Relaxed point defects in BaMgPF (P4/nmm)

Each is one defect in a periodic cell, named by the atoms that it adds and removes. Nearby atoms may have rearranged, and its site needn't be the most stable one. Unless it was free, the lattice is the bulk crystal's, which may come from another functional.

F in place of one Mg atom (Ba12F13Mg11P12, charge -1), loosely relaxed in r2SCAN:
48
Lattice="-4.3192 8.6384 0 0 -4.3192 -9.5199 -8.6384 -8.6384 0" pbc="T T T"
Mg -5.42 -7.491 -9.46
Mg -7.744 -1.183 -9.505
P -9.709 -9.637 -8.129
P -5.438 -5.301 -8.09
P -5.43 -1.052 -8.094
P -5.392 3.281 -8.11
P -9.738 -5.749 -8.002
P -9.727 -0.852 -7.936
F -9.712 -3.975 -7.74
Ba -7.514 -7.559 -6.278
Ba -11.885 -3.161 -6.304
Ba -3.271 -3.214 -6.322
Ba -7.554 -3.143 -6.296
Ba -7.587 1.124 -6.319
Ba -3.303 1.055 -6.296
F -9.76 -7.592 -4.782
F -7.558 -5.351 -4.798
F -3.255 -5.343 -4.777
F -9.734 -3.218 -4.759
F -5.402 -3.22 -4.76
F -1.108 -3.218 -4.791
F -3.258 -1.075 -4.763
F -7.55 -1.021 -4.758
F -5.424 1.1 -4.767
F -3.252 3.268 -4.812
F -7.579 -9.704 -4.734
F -5.386 -7.511 -4.734
Ba -9.717 -5.431 -3.284
Ba -5.405 -5.392 -3.185
Ba -1.107 -1.066 -3.205
Ba -9.718 -0.996 -3.211
Ba -5.415 -1.05 -3.2
Ba -5.431 3.25 -3.229
P -7.624 -7.583 -1.504
P -7.516 -3.246 -1.506
P -7.521 1.076 -1.507
P -3.255 1.113 -1.463
P -3.273 5.389 -1.495
P -3.277 -3.222 -1.426
Mg -9.681 -3.384 -0.266
Mg -11.851 -1.054 -0.075
Mg -7.609 -1.028 -0.075
Mg -5.446 1.125 -0.058
Mg -1.069 1.111 -0.079
Mg -7.365 -5.522 -0.001
Mg -3.262 -1.031 -0.013
Mg -3.276 3.253 -0.008
Mg -5.451 5.401 -0.009

Mg in place of one P atom (Ba12F12Mg13P11, charge -2, atomic moments summing to 0.3 μB), relaxed in r2SCAN:
48
Lattice="-4.3192 8.6384 0 0 -4.3192 -9.5199 -8.6384 -8.6384 0" pbc="T T T"
Mg -7.581 -9.689 -9.514
Mg -7.566 -5.396 -9.509
Mg -9.734 -3.239 -9.477
Mg -1.079 -3.238 -9.484
Mg -7.546 -1.072 -9.516
Mg -3.28 -1.035 -9.513
Mg -11.847 -5.449 -9.448
P -5.391 -5.401 -8.092
P -9.716 -1.059 -8.075
P -9.706 -9.726 -8.042
P -9.637 -5.313 -7.956
P -5.457 -1.154 -7.997
P -5.446 3.277 -8.002
Ba -7.551 -7.53 -6.353
Ba -3.252 1.047 -6.422
Ba -7.513 -3.233 -6.314
Ba -3.282 -3.234 -6.34
Ba -7.556 1.081 -6.341
Ba -11.868 -3.243 -6.194
F -9.73 -7.581 -4.854
F -3.237 3.142 -4.852
F -7.542 -9.617 -4.807
F -5.391 -7.513 -4.803
F -7.48 -5.397 -4.77
F -3.311 -5.4 -4.792
F -9.618 -3.224 -4.806
F -1.183 -3.243 -4.808
F -7.512 -1.053 -4.776
F -3.275 -1.069 -4.796
F -5.41 1.014 -4.816
F -5.396 -3.261 -4.71
Ba -9.677 -5.436 -3.296
Ba -1.123 -1.053 -3.276
Ba -9.67 -1.033 -3.264
Ba -5.438 3.189 -3.31
Ba -5.398 -5.396 -3.174
Ba -5.387 -1.093 -3.208
Mg -3.23 5.4 -1.854
P -7.56 -7.536 -1.407
P -3.26 -3.254 -1.438
P -7.524 -3.217 -1.435
P -3.235 1.041 -1.43
P -7.565 1.083 -1.439
Mg -9.756 -3.174 -0.009
Mg -5.395 -3.234 -0.026
Mg -3.216 -1.105 -0.003
Mg -5.389 1.081 -0.004
Mg -5.352 5.366 -0.004
